Relaxed surfaces of WCo7 (P-6m2)

Miller indices refer to the conventional cell with roughly a = 5.1 Å, c = 4.0 Å. A slab's termination, or an adsorbate's site, needn't be the most stable one. Unless it was free, the lattice is the bulk crystal's, which may come from another functional.

A (0001) slab (21 Co and 3 W atoms, net moment 28.4 μB), relaxed in r2SCAN with the first 12 atoms held:
24
Lattice="5.0297 0 0 -2.5148 4.3558 0 0 0 24.859" pbc="T T F"
W 0 0 6.121
Co -1.253 2.18 6.128
Co 1.253 2.18 6.128
Co 0 4.351 6.128
Co 1.287 0.743 8.088
Co 3.742 0.743 8.088
Co 2.515 2.869 8.088
Co 0 2.904 8.178
W 0 0 10.168
Co -1.25 2.182 10.168
Co 1.25 2.182 10.168
Co 0 4.348 10.168
Co 1.299 0.75 12.176
Co 3.731 0.75 12.176
Co 0 2.904 12.154
Co 2.515 2.856 12.176
W 0 0 14.197
Co 2.515 0.003 14.243
Co 1.26 2.176 14.243
Co 3.77 2.176 14.243
Co 0 2.904 16.125
Co 1.27 0.733 16.221
Co 3.759 0.733 16.221
Co 2.515 2.889 16.221

A (0001) slab with H added as an adsorbate (63 Co, 1 H and 9 W atoms, net moment 85.8 μB), relaxed in r2SCAN with the first 36 atoms held:
73
Lattice="0 8.7116 0 -7.5445 4.3558 0 0 0 24.859" pbc="T T F"
Co -1.27 0.733 6.118
Co -2.515 2.889 6.118
Co -6.275 5.089 6.118
Co -3.785 5.089 6.118
Co -1.245 5.089 6.118
Co -5.03 7.245 6.118
Co 0 7.245 6.118
Co -6.3 9.445 6.118
Co -3.76 9.445 6.118
Co -5.03 2.904 6.215
Co 0 2.904 6.215
Co -2.515 7.26 6.215
W 0 0 8.144
Co -3.769 2.176 8.096
Co -1.261 2.176 8.096
Co -5.03 4.36 8.096
W -2.515 4.356 8.144
Co 0 4.36 8.096
Co -6.284 6.532 8.096
Co -3.776 6.532 8.096
Co -1.254 6.532 8.096
W -5.03 8.712 8.144
Co -2.515 8.716 8.096
Co -6.29 10.888 8.096
Co -1.3 0.751 10.168
Co -5.03 2.904 10.168
Co -2.515 2.854 10.168
Co 0 2.904 10.168
Co -6.244 5.106 10.168
Co -3.815 5.106 10.168
Co -1.215 5.106 10.168
Co -5.03 7.21 10.168
Co 0 7.21 10.168
Co -2.515 7.26 10.168
Co -6.33 9.462 10.168
Co -3.729 9.462 10.168
Co -1.257 2.178 12.174
W -7.541 4.357 12.16
Co -5.027 4.356 12.181
W -2.517 4.357 12.164
Co 0 4.355 12.174
Co -6.286 6.533 12.192
Co -3.771 6.531 12.181
Co -1.258 6.536 12.175
W -5.029 8.708 12.16
Co -2.513 8.707 12.183
Co -6.283 10.89 12.183
Co -3.775 10.889 12.175
Co -1.281 0.744 14.25
Co -5.025 2.905 14.173
Co 0 2.904 14.165
Co 0 7.223 14.246
Co -2.513 7.256 14.173
Co -6.314 9.449 14.25
Co -3.74 9.456 14.246
Co -2.506 2.867 14.25
Co -6.243 5.086 14.275
Co -3.791 5.093 14.286
Co -1.221 5.093 14.25
Co -5.012 7.219 14.275
Co -1.26 2.174 16.22
W -2.496 4.345 16.248
Co -6.314 6.549 16.208
Co -1.252 6.538 16.204
Co -7.543 8.716 16.22
W -5.027 8.719 16.223
Co -2.515 8.697 16.205
W -0.005 8.705 16.223
Co -6.274 10.897 16.205
Co -3.773 10.883 16.204
Co -5.043 4.362 16.31
Co -3.784 6.542 16.31
H -3.851 5.127 17.379

A (0001) slab with H added as an adsorbate (63 Co, 1 H and 9 W atoms, net moment 85.4 μB), relaxed in r2SCAN with the first 36 atoms held:
73
Lattice="0 8.7116 0 -7.5445 4.3558 0 0 0 24.859" pbc="T T F"
W 0 0 6.121
Co -3.777 2.18 6.128
Co -1.253 2.18 6.128
Co -5.03 4.351 6.128
W -2.515 4.356 6.121
Co 0 4.351 6.128
Co -6.291 6.536 6.128
Co -3.768 6.536 6.128
Co -1.262 6.536 6.128
W -5.03 8.712 6.121
Co -2.515 8.707 6.128
Co -6.283 10.892 6.128
Co -1.287 0.743 8.088
Co -2.515 2.869 8.088
Co -6.257 5.099 8.088
Co -3.802 5.099 8.088
Co -1.227 5.099 8.088
Co -5.03 7.225 8.088
Co 0 7.225 8.088
Co -6.317 9.455 8.088
Co -3.742 9.455 8.088
Co -5.03 2.904 8.178
Co 0 2.904 8.178
Co -2.515 7.26 8.178
W 0 0 10.168
Co -3.779 2.182 10.168
Co -1.25 2.182 10.168
Co -5.03 4.348 10.168
Co 0 4.348 10.168
W -2.515 4.356 10.168
Co -6.294 6.538 10.168
Co -3.765 6.538 10.168
Co -1.264 6.538 10.168
W -5.03 8.712 10.168
Co -2.515 8.704 10.168
Co -6.28 10.894 10.168
Co -1.298 0.752 12.181
Co -2.515 2.858 12.182
Co -6.244 5.104 12.181
Co -3.812 5.105 12.181
Co -1.217 5.105 12.182
Co -5.027 7.211 12.181
Co -0.002 7.211 12.181
Co -7.543 7.259 12.155
Co -2.515 7.261 12.155
Co -6.33 9.459 12.181
Co -3.732 9.464 12.181
Co -5.031 11.615 12.155
W 0 0 14.194
W -2.515 4.356 14.204
Co -6.292 6.536 14.242
W -5.03 8.711 14.194
Co -2.515 8.706 14.242
Co -6.282 10.893 14.242
Co -3.764 2.176 14.262
Co -1.265 2.176 14.262
Co -5.027 4.363 14.262
Co -0.002 4.364 14.262
Co -3.778 6.528 14.262
Co -1.252 6.528 14.262
Co -7.53 7.251 16.132
Co -2.515 7.278 16.133
Co -5.046 11.606 16.133
Co -1.272 0.742 16.218
Co -6.267 5.086 16.219
Co -5.023 7.241 16.219
Co -0.007 7.24 16.219
Co -6.308 9.442 16.218
Co -3.759 9.454 16.219
Co -2.514 2.898 16.263
Co -3.777 5.085 16.262
Co -1.252 5.084 16.263
H -2.515 4.356 17.24

A (0001) slab with H added as an adsorbate (63 Co, 1 H and 9 W atoms, net moment 85.6 μB), relaxed in r2SCAN with the first 36 atoms held:
73
Lattice="0 8.7116 0 -7.5445 4.3558 0 0 0 24.859" pbc="T T F"
Co -1.27 0.733 6.118
Co -2.515 2.889 6.118
Co -6.275 5.089 6.118
Co -3.785 5.089 6.118
Co -1.245 5.089 6.118
Co -5.03 7.245 6.118
Co 0 7.245 6.118
Co -6.3 9.445 6.118
Co -3.76 9.445 6.118
Co -5.03 2.904 6.215
Co 0 2.904 6.215
Co -2.515 7.26 6.215
W 0 0 8.144
Co -3.769 2.176 8.096
Co -1.261 2.176 8.096
Co -5.03 4.36 8.096
W -2.515 4.356 8.144
Co 0 4.36 8.096
Co -6.284 6.532 8.096
Co -3.776 6.532 8.096
Co -1.254 6.532 8.096
W -5.03 8.712 8.144
Co -2.515 8.716 8.096
Co -6.29 10.888 8.096
Co -1.3 0.751 10.168
Co -5.03 2.904 10.168
Co -2.515 2.854 10.168
Co 0 2.904 10.168
Co -6.244 5.106 10.168
Co -3.815 5.106 10.168
Co -1.215 5.106 10.168
Co -5.03 7.21 10.168
Co 0 7.21 10.168
Co -2.515 7.26 10.168
Co -6.33 9.462 10.168
Co -3.729 9.462 10.168
W 0 0.002 12.169
Co -3.771 2.178 12.182
Co -1.257 2.179 12.182
Co -5.032 4.356 12.181
W -2.516 4.356 12.16
Co 0 4.355 12.178
Co -6.287 6.535 12.182
Co -3.774 6.534 12.182
Co -1.259 6.535 12.171
W -5.028 8.712 12.16
Co -2.513 8.712 12.181
Co -6.286 10.891 12.171
Co 0 2.91 14.167
Co 0 7.22 14.247
Co -2.515 7.256 14.157
Co -5.03 11.612 14.157
Co -1.285 0.751 14.28
Co -2.506 2.867 14.269
Co -6.259 5.107 14.28
Co -3.801 5.091 14.254
Co -1.231 5.101 14.251
Co -5.039 7.223 14.269
Co -3.744 9.446 14.254
Co -6.314 9.457 14.251
Co -3.767 2.179 16.21
Co -5.02 4.341 16.216
W -2.514 4.355 16.227
Co 0 4.378 16.22
Co -3.778 6.535 16.21
Co -1.263 6.535 16.212
W -5.031 8.711 16.227
Co -2.525 8.697 16.216
W 0 8.689 16.241
Co -6.282 10.891 16.212
Co -1.256 2.186 16.286
Co -6.288 6.542 16.286
H 0 1.621 17.342

A (20-21) slab (42 Co and 6 W atoms, net moment 59.1 μB), relaxed in r2SCAN with the first 16 atoms held:
48
Lattice="5.0297 0 0 2.5148 9.1927 0 0 0 24.6962" pbc="T T F"
W 2.515 1.5 11.209
Co 5.03 1.497 11.216
Co 3.765 6.099 11.206
Co 6.294 6.099 11.206
Co 1.215 3.638 11.507
Co 3.815 3.638 11.507
Co 2.515 8.223 11.529
Co 5.03 8.2 11.572
Co 1.25 0.47 13.124
Co 3.779 0.47 13.124
W 2.515 5.065 13.127
Co 5.03 5.061 13.134
Co 5.03 2.595 13.447
Co 3.815 7.203 13.425
Co 6.244 7.203 13.425
Co 2.515 2.571 13.49
Co 3.756 8.124 7.345
Co 6.303 8.124 7.345
Co 2.515 3.48 7.392
W 5.03 3.738 7.475
Co 5.03 1.128 7.717
Co 3.686 5.748 7.654
Co 6.373 5.748 7.654
Co 2.515 1.099 7.806
Co 1.243 2.526 9.282
Co 3.786 2.526 9.282
Co 2.515 7.111 9.322
W 5.03 7.139 9.271
Co 1.206 0.066 9.591
Co 3.824 0.066 9.591
Co 5.03 4.644 9.639
Co 2.515 4.669 9.588
Co 1.215 4.036 15.09
Co 3.814 4.036 15.09
W 2.515 8.605 15.071
Co 5.03 8.656 15.084
Co 1.277 1.578 15.335
Co 3.753 1.578 15.335
Co 5.03 6.169 15.294
Co 2.515 6.129 15.413
Co 2.515 3.092 16.896
W 5.03 2.773 17.017
Co 3.868 7.524 17.026
Co 6.191 7.524 17.026
Co 2.515 0.675 17.206
Co 3.747 5.153 17.218
Co 6.312 5.153 17.218
Co 5.03 0.316 17.321

A (10-10) slab (21 Co and 3 W atoms, net moment 28.9 μB), relaxed in r2SCAN with the first 8 atoms held:
24
Lattice="4.0476 0 0 0 5.0297 0 0 0 26.3762" pbc="T T F"
Co 2.024 1.3 11.726
Co 2.024 3.729 11.726
W 0 0 12.476
Co 0 2.515 12.485
Co 2.024 2.515 13.928
Co 2.024 0 13.978
Co 0 1.264 14.65
Co 0 3.765 14.65
Co 2.024 1.201 7.446
Co 2.024 3.829 7.446
W 0 2.515 8.094
Co 0 0 8.156
Co 2.024 0 9.557
Co 2.024 2.515 9.623
Co 0 1.26 10.282
Co 0 3.77 10.282
Co 2.024 1.223 16.086
Co 2.024 3.806 16.086
Co 0 0 16.836
W 0 2.515 16.853
Co 2.024 0 18.222
Co 2.024 2.515 18.384
Co 0 1.234 18.977
Co 0 3.795 18.977

A (30-32) slab (63 Co and 9 W atoms, net moment 88 μB), relaxed in r2SCAN with the first 28 atoms held:
72
Lattice="5.0297 0 0 0 14.9446 0 0 0 25.3408" pbc="T T F"
Co 1.3 8.66 10.892
Co 3.729 8.66 10.892
Co 1.25 11.138 10.909
Co 3.779 11.138 10.909
Co 0 0.745 11.509
W 2.515 0.75 11.502
Co 0 13.203 11.502
Co 2.515 13.175 11.542
Co 1.215 2.832 12.072
Co 3.815 2.832 12.072
Co 1.264 5.31 12.089
Co 3.765 5.31 12.089
Co 0 7.347 12.722
Co 2.515 7.376 12.682
W 0 9.866 12.682
Co 2.515 9.862 12.689
Co 1.3 11.948 13.252
Co 3.729 11.948 13.252
Co 1.25 14.427 13.269
Co 3.779 14.427 13.269
Co 0 1.548 13.862
Co 2.515 1.519 13.902
Co 0 4.034 13.868
W 2.515 4.038 13.862
Co 1.215 6.12 14.432
Co 3.815 6.12 14.432
Co 1.264 8.599 14.448
Co 3.765 8.599 14.448
Co 1.226 13.815 7.491
Co 3.804 13.815 7.491
Co 0 0.899 8.003
Co 2.515 3.191 7.953
Co 2.515 0.809 8.1
W 0 3.454 8.091
Co 1.344 5.418 8.531
Co 3.686 5.418 8.531
Co 1.277 7.813 8.512
Co 3.752 7.813 8.512
Co 0 12.366 9.121
W 2.515 12.358 9.096
Co 2.515 9.847 9.23
Co 0 9.961 9.23
Co 1.247 2.03 9.746
Co 3.783 2.03 9.746
Co 1.209 14.453 9.735
Co 3.82 14.453 9.735
Co 2.515 4.113 10.299
W 0 6.606 10.308
Co 0 4.081 10.354
Co 2.515 6.577 10.356
Co 2.515 10.653 14.966
Co 0 10.636 15.083
W 0 13.124 15.053
Co 2.515 13.157 15.081
Co 1.284 0.283 15.593
Co 3.746 0.283 15.593
Co 1.206 2.757 15.644
Co 3.824 2.757 15.644
Co 0 7.41 16.138
Co 0 4.94 16.202
W 2.515 7.162 16.212
Co 2.515 4.774 16.293
Co 1.23 9.441 16.747
Co 3.8 9.441 16.747
Co 1.354 11.799 16.858
Co 3.676 11.799 16.858
Co 2.515 1.585 17.348
Co 2.515 14.104 17.339
W 0 1.21 17.406
Co 0 13.7 17.408
Co 1.235 3.504 17.832
Co 3.795 3.504 17.832

A (30-31) slab (56 Co and 8 W atoms, net moment 79.1 μB), relaxed in r2SCAN with the first 24 atoms held:
64
Lattice="5.0297 0 0 2.5148 12.9004 0 0 0 25.0598" pbc="T T F"
Co 1.25 1.605 10.806
Co 3.779 1.605 10.806
Co 5.03 3.754 10.81
Co 2.515 3.737 10.856
W 2.515 9.959 11.493
Co 5.03 9.956 11.501
Co 3.815 12.117 11.47
Co 6.244 12.117 11.47
Co 1.25 5.415 12.173
Co 3.779 5.415 12.173
Co 2.515 7.547 12.223
Co 5.03 7.564 12.177
Co 1.3 3.027 12.837
Co 3.729 3.027 12.837
Co 2.515 0.866 12.867
W 5.03 0.868 12.86
Co 3.779 9.225 13.539
Co 6.28 9.225 13.539
Co 5.03 11.374 13.543
Co 2.515 11.357 13.59
Co 2.515 4.676 14.234
W 5.03 4.678 14.227
Co 3.729 6.837 14.203
Co 6.33 6.837 14.203
Co 1.201 0.681 7.44
Co 3.828 0.681 7.44
Co 2.515 11.394 7.483
W 5.03 11.561 7.462
Co 3.788 6.85 8.057
Co 6.271 6.85 8.057
Co 5.03 9.057 8.111
Co 2.515 9.08 8.179
W 2.515 2.368 8.732
Co 1.184 4.533 8.716
Co 3.845 4.533 8.716
Co 5.03 2.351 8.781
Co 2.515 12.852 9.438
Co 3.792 10.687 9.452
Co 6.268 10.687 9.452
Co 5.03 12.834 9.476
W 2.515 6.147 10.11
Co 3.819 8.294 10.102
Co 6.24 8.294 10.102
Co 5.03 6.143 10.169
Co 1.283 0.151 14.949
Co 3.746 0.151 14.949
Co 2.515 2.306 14.877
Co 5.03 2.293 14.96
Co 2.515 8.509 15.604
W 5.03 8.45 15.608
Co 3.754 10.661 15.56
Co 6.305 10.661 15.56
Co 2.515 6.12 16.23
Co 1.28 3.9 16.329
Co 3.75 3.9 16.329
Co 5.03 6.035 16.378
Co 1.258 1.596 16.905
Co 3.771 1.596 16.905
Co 2.515 12.318 16.896
W 5.03 12.197 16.996
Co 2.515 9.955 17.499
Co 3.75 7.734 17.603
Co 6.31 7.734 17.603
Co 5.03 9.829 17.636

A (30-31) slab (56 Co and 8 W atoms, net moment 78.5 μB), relaxed in r2SCAN with the first 24 atoms held:
64
Lattice="5.0297 0 0 2.5148 12.9004 0 0 0 25.0013" pbc="T T F"
W 2.515 2.339 10.79
Co 5.03 2.336 10.798
Co 1.215 4.498 10.767
Co 3.815 4.498 10.767
Co 3.765 10.696 11.47
Co 6.294 10.696 11.47
Co 2.515 12.844 11.474
Co 5.03 12.828 11.52
Co 3.815 8.307 12.134
Co 6.244 8.307 12.134
W 2.515 6.149 12.157
Co 5.03 6.146 12.165
Co 1.25 1.605 12.837
Co 3.779 1.605 12.837
Co 5.03 3.754 12.84
Co 2.515 3.737 12.887
W 2.515 9.959 13.524
Co 5.03 9.956 13.531
Co 3.815 12.117 13.501
Co 6.244 12.117 13.501
Co 1.25 5.415 14.203
Co 3.779 5.415 14.203
Co 5.03 7.564 14.207
Co 2.515 7.547 14.254
Co 3.74 12.118 7.385
Co 6.32 12.118 7.385
Co 5.03 1.371 7.497
Co 2.515 1.344 7.587
Co 3.684 9.793 8.015
Co 6.376 9.793 8.015
Co 2.515 7.489 8.083
W 5.03 7.806 8.127
Co 1.235 3.084 8.687
Co 3.795 3.084 8.687
Co 5.03 5.252 8.723
Co 2.515 5.188 8.847
Co 1.205 0.675 9.418
Co 3.825 0.675 9.418
W 5.03 11.407 9.399
Co 2.515 11.408 9.457
Co 3.786 6.866 10.091
Co 6.274 6.866 10.091
Co 2.515 9.031 10.09
Co 5.03 9.014 10.139
Co 2.515 0.884 14.913
W 5.03 0.881 14.928
Co 1.28 3.055 14.87
Co 3.749 3.055 14.87
Co 5.03 11.415 15.526
Co 3.805 9.234 15.599
Co 6.255 9.234 15.599
Co 2.515 11.377 15.616
Co 2.515 4.699 16.234
Co 3.724 6.81 16.237
Co 6.335 6.81 16.237
W 5.03 4.716 16.274
Co 2.515 2.35 16.812
Co 1.269 0.063 17
Co 3.76 0.063 17
Co 5.03 2.31 16.98
Co 2.515 8.485 17.528
Co 3.791 10.621 17.525
Co 6.268 10.621 17.525
W 5.03 8.34 17.557

A (30-32) slab (63 Co and 9 W atoms, net moment 88.3 μB), relaxed in r2SCAN with the first 31 atoms held:
72
Lattice="5.0297 0 0 0 14.9446 0 0 0 24.7645" pbc="T T F"
Co 1.3 8.66 10.299
Co 3.729 8.66 10.299
Co 1.25 11.138 10.316
Co 3.779 11.138 10.316
Co 0 0.745 10.916
W 2.515 0.75 10.909
Co 0 13.203 10.909
Co 2.515 13.175 10.949
Co 1.215 2.832 11.479
Co 3.815 2.832 11.479
Co 1.264 5.31 11.496
Co 3.765 5.31 11.496
Co 0 7.347 12.129
Co 2.515 7.376 12.089
W 0 9.866 12.089
Co 2.515 9.862 12.095
Co 1.3 11.948 12.659
Co 3.729 11.948 12.659
Co 1.25 14.427 12.676
Co 3.779 14.427 12.676
Co 0 1.548 13.269
Co 2.515 1.519 13.309
Co 0 4.034 13.275
W 2.515 4.038 13.269
Co 1.215 6.12 13.838
Co 3.815 6.12 13.838
Co 1.264 8.599 13.855
Co 3.765 8.599 13.855
Co 2.515 10.664 14.448
W 0 13.155 14.448
Co 2.515 13.15 14.455
Co 2.515 3.226 7.388
Co 0 0.875 7.501
W 0 3.454 7.496
Co 2.515 0.849 7.556
Co 1.343 5.429 7.934
Co 3.687 5.429 7.934
Co 1.276 7.822 7.922
Co 3.754 7.822 7.922
Co 0 9.928 8.65
Co 2.515 9.927 8.604
Co 0 12.345 8.566
W 2.515 12.529 8.662
Co 1.21 14.472 9.092
Co 3.82 14.472 9.092
Co 1.249 2.038 9.152
Co 3.781 2.038 9.152
Co 2.515 4.125 9.725
W 0 6.607 9.717
Co 0 4.083 9.759
Co 2.515 6.58 9.764
Co 0 10.663 14.482
Co 1.283 0.292 15.004
Co 3.746 0.292 15.004
Co 1.218 2.75 15.071
Co 3.812 2.75 15.071
Co 0 4.828 15.56
W 2.515 7.271 15.642
Co 2.515 4.78 15.658
Co 0 7.373 15.69
Co 1.218 9.464 16.143
Co 3.811 9.464 16.143
Co 1.345 11.825 16.264
Co 3.685 11.825 16.264
Co 2.515 1.576 16.743
Co 2.515 14.1 16.733
W 0 1.273 16.822
Co 0 13.744 16.805
Co 1.246 3.548 17.331
Co 3.783 3.548 17.331
Co 1.215 5.899 17.345
Co 3.815 5.899 17.345

A (11-21) slab (35 Co and 5 W atoms, net moment 50.2 μB), relaxed in r2SCAN with the first 16 atoms held:
40
Lattice="6.456 0 0 0.5784 6.4301 0 0 0 24.3947" pbc="T T F"
Co 0.901 5.708 10.544
Co 1.553 1.43 10.58
Co 3.806 2.462 10.616
W 5.075 4.639 10.58
Co 4.753 0.477 11.648
Co 6.06 2.583 11.642
Co 1.847 3.656 11.648
Co 3.116 5.794 11.654
W 0.578 0.529 12.716
Co 2.86 1.597 12.68
Co 4.09 3.75 12.716
Co 6.344 4.782 12.753
Co 5.075 1.683 13.79
Co 0.834 2.797 13.784
Co 2.142 4.903 13.778
Co 4.385 5.975 13.784
Co 4.536 1.044 7.41
Co 0.276 2.061 7.536
Co 1.373 4.353 7.49
Co 3.734 5.375 7.561
Co 4.923 3.437 8.321
W 2.693 2.345 8.409
Co 6.068 5.625 8.377
Co 1.275 0.145 8.483
Co 3.478 0.244 9.522
Co 0.587 3.433 9.521
Co 2.78 4.539 9.525
Co 5.741 1.363 9.576
W 3.105 2.854 14.838
Co 5.401 3.943 14.826
Co 1.881 0.657 14.897
Co 6.631 6.058 14.864
Co 4.092 0.759 15.929
Co 6.365 1.79 15.857
Co 1.096 4.015 16.004
Co 3.341 5.044 15.989
Co 2.103 2.071 16.936
Co 4.535 2.942 16.906
W 5.633 5.267 16.872
Co 1.538 6.268 16.926

A (10-12) slab (42 Co and 6 W atoms, net moment 57.9 μB), relaxed in r2SCAN with the first 20 atoms held:
48
Lattice="5.0297 0 0 0 9.606 0 0 0 25.1492" pbc="T T F"
Co 1.25 5.39 10.438
Co 3.779 5.39 10.438
Co 1.215 8.895 11.041
Co 3.815 8.895 11.041
W 0 3.411 11.357
Co 2.515 3.404 11.36
Co 0 6.897 11.969
Co 2.515 6.852 11.99
Co 1.264 1.44 12.273
Co 3.765 1.44 12.273
Co 1.3 4.945 12.876
Co 3.729 4.945 12.876
Co 0 9.059 13.196
W 2.515 9.067 13.192
Co 0 2.902 13.825
Co 2.515 2.947 13.804
Co 1.25 7.095 14.108
Co 3.779 7.095 14.108
Co 1.215 0.994 14.711
Co 3.815 0.994 14.711
Co 1.261 7.145 7.436
Co 3.769 7.145 7.436
Co 2.515 1.631 7.871
W 0 1.755 7.868
Co 2.515 5.154 8.349
Co 0 5.198 8.419
Co 1.244 9.288 8.504
Co 3.786 9.288 8.504
Co 1.289 3.256 9.178
Co 3.741 3.256 9.178
Co 0 7.338 9.491
W 2.515 7.368 9.566
Co 0 1.18 10.121
Co 2.515 1.24 10.211
W 0 5.105 14.991
Co 2.515 5.145 15.012
Co 0 8.627 15.58
Co 2.515 8.599 15.659
Co 1.252 3.128 16.006
Co 3.778 3.128 16.006
Co 1.254 6.696 16.627
Co 3.776 6.696 16.627
Co 0 1.139 16.796
W 2.515 1.148 16.785
Co 2.515 4.718 17.231
Co 0 4.71 17.372
Co 1.222 8.741 17.715
Co 3.807 8.741 17.715

A (10-11) slab (28 Co and 4 W atoms, net moment 38.3 μB), relaxed in r2SCAN with the first 12 atoms held:
32
Lattice="5.0297 0 0 2.5148 5.9461 0 0 0 26.092" pbc="T T F"
Co 2.515 3.069 11.326
Co 5.03 3.033 11.36
Co 2.515 5.505 11.826
W 5.03 5.511 11.82
Co 1.215 1.492 12.792
Co 3.815 1.492 12.792
Co 3.765 3.918 13.3
Co 6.294 3.918 13.3
Co 2.515 5.825 14.291
Co 5.03 5.788 14.325
W 2.515 2.32 14.785
Co 5.03 2.314 14.791
Co 3.759 4.437 7.497
Co 6.3 4.437 7.497
Co 5.03 0.241 8.447
Co 2.515 0.38 8.471
Co 2.515 2.722 8.817
W 5.03 2.706 8.791
Co 3.74 4.631 9.842
Co 6.319 4.631 9.842
Co 1.253 1.16 10.351
Co 3.777 1.16 10.351
Co 3.806 4.252 15.744
Co 6.253 4.252 15.744
Co 1.211 0.713 16.281
Co 3.819 0.713 16.281
Co 2.515 2.548 17.303
Co 5.03 2.746 17.262
W 2.515 4.873 17.72
Co 5.03 5.14 17.722
Co 1.247 1.022 18.578
Co 3.782 1.022 18.578

A (10-13) slab (63 Co and 9 W atoms, net moment 86.3 μB), relaxed in r2SCAN with the first 28 atoms held:
72
Lattice="5.0297 0 0 2.5148 13.6799 0 0 0 26.1389" pbc="T T F"
Co 2.515 8.731 11.022
Co 5.03 8.684 11.036
Co 2.515 1.19 11.239
W 5.03 1.198 11.236
Co 3.815 6.674 11.659
Co 6.244 6.674 11.659
Co 3.779 12.801 11.88
Co 6.28 12.801 11.88
Co 2.515 4.523 12.325
Co 5.03 4.57 12.31
Co 2.515 10.709 12.528
W 5.03 10.717 12.525
Co 1.3 2.513 12.947
Co 3.729 2.513 12.947
Co 3.765 8.64 13.168
Co 6.294 8.64 13.168
Co 2.515 0.409 13.599
Co 5.03 0.362 13.614
Co 5.03 6.548 13.816
W 2.515 6.556 13.814
Co 3.729 12.033 14.236
Co 6.33 12.033 14.236
Co 1.25 4.479 14.457
Co 3.779 4.479 14.457
Co 2.515 9.929 14.888
Co 5.03 9.881 14.903
Co 2.515 2.388 15.105
W 5.03 2.395 15.103
Co 5.03 13.565 7.538
W 2.515 13.67 7.545
Co 1.26 5.421 7.853
Co 3.769 5.421 7.853
Co 3.762 11.561 8.045
Co 6.297 11.561 8.045
Co 2.515 3.323 8.486
Co 5.03 3.364 8.57
Co 2.515 9.482 8.649
W 5.03 9.502 8.707
Co 1.288 1.323 9.049
Co 3.742 1.323 9.049
Co 3.766 7.414 9.198
Co 6.293 7.414 9.198
Co 2.515 12.836 9.719
Co 5.03 12.89 9.806
Co 5.03 5.347 9.915
W 2.515 5.35 9.992
Co 3.738 10.809 10.335
Co 6.321 10.809 10.335
Co 1.258 3.271 10.591
Co 3.772 3.271 10.591
Co 3.8 7.878 15.535
Co 6.259 7.878 15.535
Co 1.253 0.328 15.791
Co 3.777 0.328 15.791
Co 5.03 5.788 16.119
Co 2.515 5.749 16.199
Co 2.515 11.92 16.388
W 5.03 11.898 16.376
Co 1.272 3.702 16.894
Co 3.758 3.702 16.894
Co 3.777 9.804 17.113
Co 6.282 9.804 17.113
Co 2.515 1.609 17.352
Co 5.03 1.643 17.487
W 2.515 7.727 17.614
Co 5.03 7.721 17.611
Co 3.767 13.269 18.083
Co 6.292 13.269 18.083
Co 1.219 5.604 18.239
Co 3.81 5.604 18.239
Co 2.515 11.218 18.541
Co 5.03 11.163 18.681
